Computed properties of Fr2Se (Fm-3m)

The starting structure is a guess, made by putting other elements into another crystal's structure, with its cell estimated from like compounds, by learned potentials and a fit to DFT's volumes.

Method
Structure relaxed by HSE06 in the program VASP. Relaxed separately: r2SCAN (VASP), the machine-learned potential PET-MAD-S 1.6 and PBEsol (VASP).

Computing times, on virtual CPUs of a shared Intel Xeon server
Method | k-points | One run
HSE06 (VASP) | 3×3×3 | 98 s on 1 CPU
PBEsol (VASP) | 6×6×6 | 24 s on 1 CPU
r2SCAN (VASP) | 6×6×6 | 74 s on 1 CPU
HSEsol (VASP) | 3×3×3 | 60 s on 1 CPU
PET-MAD-S 1.6 | n/a | under 1 s on 1 CPU
One run is the wall time to compute the 3-atom cell from scratch, at fixed geometry with those k-points, plus any analysis of its bands, orbitals and charges, which differs between methods. Semilocal runs correct the energies, forces and stresses of HSE06 (VASP) for a coarse k-mesh, and a single run's time leaves them out.

The HSE06 k-mesh is coarse, which can put its gap about 0.05 eV off.

Structure
data_Fr2Se
_symmetry_space_group_name_H-M 'Fm-3m'
_symmetry_Int_Tables_number 225
_cell_length_a 8.599
_cell_length_b 8.599
_cell_length_c 8.599
_cell_angle_alpha 90
_cell_angle_beta 90
_cell_angle_gamma 90
loop_
_atom_site_label
_atom_site_fract_x
_atom_site_fract_y
_atom_site_fract_z
Se1 0 0 0
Fr1 0.25 0.25 0.25

Properties
Property | Method and value
Band gap (eV) | HSE06 gives 2.07, r2SCAN gives 1.62, PBEsol gives 1.28
Formation energy (eV/atom) | HSE06 gives −1.071, r2SCAN gives −1.200, PET-MAD-S 1.6 gives −1.094, PBEsol gives −0.994
Volume per atom (Å³) | HSE06 gives 52.98, r2SCAN gives 52.99, PET-MAD-S 1.6 gives 50.28, PBEsol gives 49.94
Mean static permittivity | PBEsol gives 7.1
Bulk modulus (GPa) | PET-MAD-S 1.6 gives 11, PBEsol gives 14
Harmonic-mean electron mass (m_e) | r2SCAN gives 0.281, PBEsol gives 0.257
Harmonic-mean hole mass (m_e) | PBEsol gives 1.51
Long-wavelength refractive index | PBEsol gives 2.02

In HSE06 the gap is indirect; the conduction edge is mainly Fr s and Se s. GAM in the program VASP disagrees on the volume per atom, giving 57.62 Å³.

Stability
At 0 K, PBEsol finds no imaginary vibration at the zone centre.